Relaxed structures from a DFT study of SiN(CH3)2 adsorbed on Si-terminated Mo3Si(110)

They can include metastable forms and reference structures, such as a clean host or a free molecule. Learned potentials proposed many of the starting structures, and made any amorphous part.

A slab (C2H6Mo48NSi25), relaxed in rev-vdW-DF2 with the first 32 atoms held:
82
Lattice="11.9807 0 0 -3.9936 11.2955 0 0 0 25" pbc="T T F"
Si 5.99 0 6
Si 9.984 1.412 6
Si 1.997 2.824 6
Si 5.99 4.236 6
Si -1.997 5.648 6
Si 1.997 7.06 6
Si 5.99 8.472 6
Si -1.997 9.884 6
Mo 0.499 0.706 6.865
Mo 3.494 0.706 6.865
Mo -0.499 3.53 6.865
Mo 8.486 3.53 6.865
Mo 4.493 6.354 6.865
Mo 7.488 6.354 6.865
Mo 0.499 9.178 6.865
Mo 3.494 9.178 6.865
Mo 7.987 0.706 7.729
Mo 5.99 2.118 7.729
Mo 3.994 3.53 7.729
Mo 1.997 4.942 7.729
Mo 0 6.354 7.729
Mo -1.997 7.766 7.729
Mo 7.987 9.178 7.729
Mo 5.99 10.589 7.729
Mo 1.498 2.118 8.594
Mo 10.483 2.118 8.594
Mo 6.489 4.942 8.594
Mo 9.485 4.942 8.594
Mo 2.496 7.766 8.594
Mo 5.491 7.766 8.594
Mo -1.498 10.589 8.594
Mo 1.498 10.589 8.594
Si 0.001 0.001 9.436
Si 3.987 1.397 9.44
Si 7.993 2.843 9.437
Si -0.012 4.225 9.44
Si 4.004 5.663 9.446
Si 7.986 7.046 9.43
Si 0.016 8.483 9.437
Si 3.981 9.878 9.43
Mo 9.416 0.636 10.315
Mo 6.549 0.795 10.317
Mo 5.417 3.456 10.33
Mo 2.538 3.589 10.28
Mo 1.453 6.26 10.331
Mo -1.434 6.439 10.317
Mo -2.539 9.09 10.315
Mo 6.54 9.248 10.359
Mo 6.012 6.356 11.124
Mo 3.988 7.787 11.124
Mo 1.987 0.695 11.159
Mo -0.007 2.105 11.16
Mo 9.99 3.529 11.165
Mo 8 4.938 11.161
Mo 1.989 9.188 11.161
Mo -0.003 10.596 11.166
Mo 4.433 2.046 12.091
Mo 7.536 2.186 12.114
Mo 0.452 4.861 12.091
Mo 3.571 5.05 12.101
Mo 8.463 7.709 12.089
Mo -0.451 7.833 12.114
Mo 4.447 10.549 12.089
Mo 7.559 10.69 12.084
Si 6.037 0.073 12.692
Si 9.935 1.351 12.698
Si 2.044 2.891 12.668
Si 5.945 4.166 12.71
Si -1.943 5.716 12.692
Si 1.946 6.994 12.71
Si -2.038 9.817 12.698
Si 6.049 8.554 12.761
Si 4.717 6.676 13.545
N 4.761 6.741 15.262
H 3.548 5.015 15.367
H 5.97 8.456 15.471
C 4.046 5.73 16.037
C 5.444 7.72 16.093
H 4.746 5.173 16.685
H 3.279 6.202 16.677
H 6.184 7.224 16.747
H 4.723 8.257 16.735

A slab (C2H6Mo48NSi25), relaxed in rev-vdW-DF2 with the first 32 atoms held:
82
Lattice="11.9807 0 0 -3.9936 11.2955 0 0 0 25" pbc="T T F"
Si 5.99 0 6
Si 9.984 1.412 6
Si 1.997 2.824 6
Si 5.99 4.236 6
Si -1.997 5.648 6
Si 1.997 7.06 6
Si 5.99 8.472 6
Si -1.997 9.884 6
Mo 0.499 0.706 6.865
Mo 3.494 0.706 6.865
Mo -0.499 3.53 6.865
Mo 8.486 3.53 6.865
Mo 4.493 6.354 6.865
Mo 7.488 6.354 6.865
Mo 0.499 9.178 6.865
Mo 3.494 9.178 6.865
Mo 7.987 0.706 7.729
Mo 5.99 2.118 7.729
Mo 3.994 3.53 7.729
Mo 1.997 4.942 7.729
Mo 0 6.354 7.729
Mo -1.997 7.766 7.729
Mo 7.987 9.178 7.729
Mo 5.99 10.589 7.729
Mo 1.498 2.118 8.594
Mo 10.483 2.118 8.594
Mo 6.489 4.942 8.594
Mo 9.485 4.942 8.594
Mo 2.496 7.766 8.594
Mo 5.491 7.766 8.594
Mo -1.498 10.589 8.594
Mo 1.498 10.589 8.594
Si 0.009 0.005 9.427
Si 3.986 1.399 9.431
Si 8 2.834 9.438
Si -0.013 4.226 9.438
Si 4.001 5.66 9.431
Si 7.978 7.055 9.428
Si 0.004 8.485 9.439
Si 3.99 9.871 9.439
Mo 9.439 0.615 10.325
Mo 6.555 0.789 10.317
Mo 5.431 3.44 10.317
Mo 2.556 3.62 10.317
Mo 1.432 6.271 10.317
Mo -1.452 6.445 10.325
Mo -2.558 9.098 10.332
Mo 6.551 9.256 10.332
Mo 1.999 0.713 11.143
Mo 5.988 6.347 11.143
Mo 3.981 7.753 11.149
Mo 0.012 10.602 11.149
Mo 0.003 2.131 11.163
Mo 9.984 3.53 11.162
Mo 7.984 4.929 11.164
Mo 1.997 9.178 11.16
Mo 4.448 2.056 12.108
Mo 7.542 2.177 12.109
Mo 0.445 4.883 12.109
Mo 3.539 5.003 12.108
Mo 8.383 7.622 12.14
Mo -0.442 7.839 12.105
Mo 4.436 10.517 12.105
Mo 7.591 10.733 12.137
Si 6.039 0.067 12.689
Si 9.941 1.352 12.711
Si 2.044 2.89 12.686
Si 5.943 4.17 12.686
Si -1.954 5.708 12.711
Si 1.948 6.993 12.689
Si 5.981 8.517 12.696
Si -1.988 9.839 12.695
Si 7.986 9.179 14.051
N 7.984 9.192 15.757
H 11.979 -0.001 15.86
H 7.983 7.092 15.9
C 7.982 10.425 16.532
C 7.981 7.974 16.555
H 7.087 7.931 17.202
H 8.876 7.928 17.202
H -3.108 10.48 17.184
H 7.083 10.485 17.171

A slab (C2H6Mo48NSi25), relaxed in rev-vdW-DF2 with the first 32 atoms held:
82
Lattice="11.9807 0 0 -3.9936 11.2955 0 0 0 25" pbc="T T F"
Si 5.99 0 6
Si 9.984 1.412 6
Si 1.997 2.824 6
Si 5.99 4.236 6
Si -1.997 5.648 6
Si 1.997 7.06 6
Si 5.99 8.472 6
Si -1.997 9.884 6
Mo 0.499 0.706 6.865
Mo 3.494 0.706 6.865
Mo -0.499 3.53 6.865
Mo 8.486 3.53 6.865
Mo 4.493 6.354 6.865
Mo 7.488 6.354 6.865
Mo 0.499 9.178 6.865
Mo 3.494 9.178 6.865
Mo 7.987 0.706 7.729
Mo 5.99 2.118 7.729
Mo 3.994 3.53 7.729
Mo 1.997 4.942 7.729
Mo 0 6.354 7.729
Mo -1.997 7.766 7.729
Mo 7.987 9.178 7.729
Mo 5.99 10.589 7.729
Mo 1.498 2.118 8.594
Mo 10.483 2.118 8.594
Mo 6.489 4.942 8.594
Mo 9.485 4.942 8.594
Mo 2.496 7.766 8.594
Mo 5.491 7.766 8.594
Mo -1.498 10.589 8.594
Mo 1.498 10.589 8.594
Si 0.006 0.009 9.442
Si 3.995 1.402 9.426
Si 7.996 2.838 9.439
Si -0.01 4.228 9.433
Si 3.993 5.646 9.447
Si 7.977 7.044 9.444
Si 0.011 8.492 9.438
Si 3.984 9.877 9.448
Mo 9.448 0.625 10.339
Mo 6.554 0.792 10.316
Mo 5.434 3.446 10.317
Mo 1.434 6.28 10.314
Mo -1.436 6.441 10.306
Mo -2.562 9.103 10.313
Mo 6.531 9.247 10.288
Mo 2.54 3.595 10.371
Mo 2.019 0.705 11.092
Mo 0.003 2.125 11.131
Mo 9.984 3.533 11.149
Mo 7.981 4.939 11.165
Mo 5.982 6.347 11.166
Mo 3.989 7.758 11.169
Mo 2.002 9.178 11.166
Mo 0.013 10.595 11.162
Mo 4.438 2.058 12.096
Mo 7.541 2.182 12.106
Mo 0.46 4.901 12.086
Mo 3.537 5.006 12.107
Mo 8.434 7.712 12.088
Mo -0.452 7.83 12.108
Mo 4.464 10.552 12.097
Mo 7.595 10.681 12.105
Si 6.043 0.073 12.689
Si 5.944 4.164 12.697
Si -1.958 5.732 12.664
Si 1.949 6.999 12.698
Si 6.043 8.562 12.678
Si -2.018 9.827 12.681
Si 9.944 1.411 12.809
Si 1.993 2.835 12.835
Si 0.462 1.176 13.676
H -0.962 3.841 14.386
N 10.736 1.754 14.545
C 10.641 3.108 15.112
H 6.426 11.039 15.159
H 9.592 3.358 15.347
C 10.318 0.76 15.563
H 9.263 0.928 15.836
H -0.735 3.167 16.031
H 10.949 0.859 16.46

A slab (C2H6Mo48NSi25), relaxed in rev-vdW-DF2 with the first 32 atoms held:
82
Lattice="11.9807 0 0 -3.9936 11.2955 0 0 0 25" pbc="T T F"
Si 5.99 0 6
Si 9.984 1.412 6
Si 1.997 2.824 6
Si 5.99 4.236 6
Si -1.997 5.648 6
Si 1.997 7.06 6
Si 5.99 8.472 6
Si -1.997 9.884 6
Mo 0.499 0.706 6.865
Mo 3.494 0.706 6.865
Mo -0.499 3.53 6.865
Mo 8.486 3.53 6.865
Mo 4.493 6.354 6.865
Mo 7.488 6.354 6.865
Mo 0.499 9.178 6.865
Mo 3.494 9.178 6.865
Mo 7.987 0.706 7.729
Mo 5.99 2.118 7.729
Mo 3.994 3.53 7.729
Mo 1.997 4.942 7.729
Mo 0 6.354 7.729
Mo -1.997 7.766 7.729
Mo 7.987 9.178 7.729
Mo 5.99 10.589 7.729
Mo 1.498 2.118 8.594
Mo 10.483 2.118 8.594
Mo 6.489 4.942 8.594
Mo 9.485 4.942 8.594
Mo 2.496 7.766 8.594
Mo 5.491 7.766 8.594
Mo -1.498 10.589 8.594
Mo 1.498 10.589 8.594
Si 0.008 0.012 9.433
Si 3.995 1.404 9.445
Si 7.994 2.84 9.437
Si -0.017 4.227 9.438
Si 7.991 7.051 9.421
Si 0.017 8.488 9.438
Si 3.981 9.869 9.441
Si 4.011 5.669 9.464
Mo 9.423 0.629 10.315
Mo 6.551 0.795 10.316
Mo 2.521 3.581 10.276
Mo 1.454 6.268 10.323
Mo -1.431 6.443 10.315
Mo -2.545 9.1 10.312
Mo 6.553 9.265 10.325
Mo 5.427 3.48 10.355
Mo 8.015 4.954 11.144
Mo 1.993 0.696 11.159
Mo -0.012 2.103 11.16
Mo 9.988 3.526 11.162
Mo 6.052 6.393 11.157
Mo 4.015 7.787 11.192
Mo 2.008 9.186 11.173
Mo 0.002 10.59 11.162
Mo 4.426 2.039 12.08
Mo 7.533 2.189 12.111
Mo 0.434 4.857 12.086
Mo 3.489 4.969 12.068
Mo 8.468 7.723 12.085
Mo -0.459 7.837 12.11
Mo 4.454 10.547 12.101
Mo 7.528 10.648 12.103
Si 6.034 0.077 12.691
Si 9.933 1.352 12.695
Si 2.019 2.864 12.683
Si -1.946 5.714 12.689
Si 1.914 6.992 12.698
Si -2.037 9.827 12.693
Si 5.973 4.184 12.755
Si 6.061 8.586 12.787
Si 4.869 6.373 13.438
N 5.594 7.72 14.527
H 7.47 6.747 14.707
H 3.76 8.767 14.717
C 6.768 7.317 15.335
C 4.615 8.475 15.344
H 7.274 8.217 15.715
H 5.098 9.384 15.736
H 6.449 6.685 16.18
H 4.259 7.855 16.182

A slab (C2H6Mo48NSi25), relaxed in rev-vdW-DF2 with the first 32 atoms held:
82
Lattice="11.9807 0 0 -3.9936 11.2955 0 0 0 25" pbc="T T F"
Si 5.99 0 6
Si 9.984 1.412 6
Si 1.997 2.824 6
Si 5.99 4.236 6
Si -1.997 5.648 6
Si 1.997 7.06 6
Si 5.99 8.472 6
Si -1.997 9.884 6
Mo 0.499 0.706 6.865
Mo 3.494 0.706 6.865
Mo -0.499 3.53 6.865
Mo 8.486 3.53 6.865
Mo 4.493 6.354 6.865
Mo 7.488 6.354 6.865
Mo 0.499 9.178 6.865
Mo 3.494 9.178 6.865
Mo 7.987 0.706 7.729
Mo 5.99 2.118 7.729
Mo 3.994 3.53 7.729
Mo 1.997 4.942 7.729
Mo 0 6.354 7.729
Mo -1.997 7.766 7.729
Mo 7.987 9.178 7.729
Mo 5.99 10.589 7.729
Mo 1.498 2.118 8.594
Mo 10.483 2.118 8.594
Mo 6.489 4.942 8.594
Mo 9.485 4.942 8.594
Mo 2.496 7.766 8.594
Mo 5.491 7.766 8.594
Mo -1.498 10.589 8.594
Mo 1.498 10.589 8.594
Si 0.016 0.012 9.437
Si 3.981 1.406 9.43
Si 7.988 2.825 9.436
Si -0.006 4.221 9.44
Si 4 5.667 9.437
Si 7.975 7.049 9.44
Si 0.011 8.486 9.446
Si 3.992 9.87 9.43
Mo 9.441 0.618 10.315
Mo 5.423 3.46 10.315
Mo 2.555 3.619 10.317
Mo 1.424 6.28 10.33
Mo -1.456 6.413 10.281
Mo -2.541 9.083 10.33
Mo 6.554 9.263 10.317
Mo 6.54 0.777 10.36
Mo 2.019 9.18 11.123
Mo -0.006 10.611 11.123
Mo 1.989 0.716 11.162
Mo -0.003 2.124 11.166
Mo 9.974 3.519 11.16
Mo 7.98 4.929 11.16
Mo 5.997 6.353 11.166
Mo 4.006 7.762 11.161
Mo 4.447 2.077 12.089
Mo 7.559 2.218 12.084
Mo 0.439 4.87 12.091
Mo 3.542 5.01 12.114
Mo 8.439 7.685 12.091
Mo -0.422 7.875 12.101
Mo 4.47 10.533 12.089
Mo 7.536 10.657 12.114
Si 9.943 1.346 12.699
Si 2.043 2.897 12.691
Si 5.942 4.175 12.698
Si -1.949 5.715 12.668
Si 1.952 6.99 12.71
Si 6.044 8.54 12.692
Si -2.048 9.818 12.71
Si 6.048 0.082 12.762
Si 0.729 9.496 13.546
N 0.777 9.555 15.263
H -0.447 7.838 15.366
H 1.998 11.263 15.474
C 0.06 8.546 16.037
C 1.473 10.525 16.095
H 0.759 7.98 16.679
H -0.699 9.02 16.684
H 2.215 10.022 16.74
H 0.76 11.062 16.746
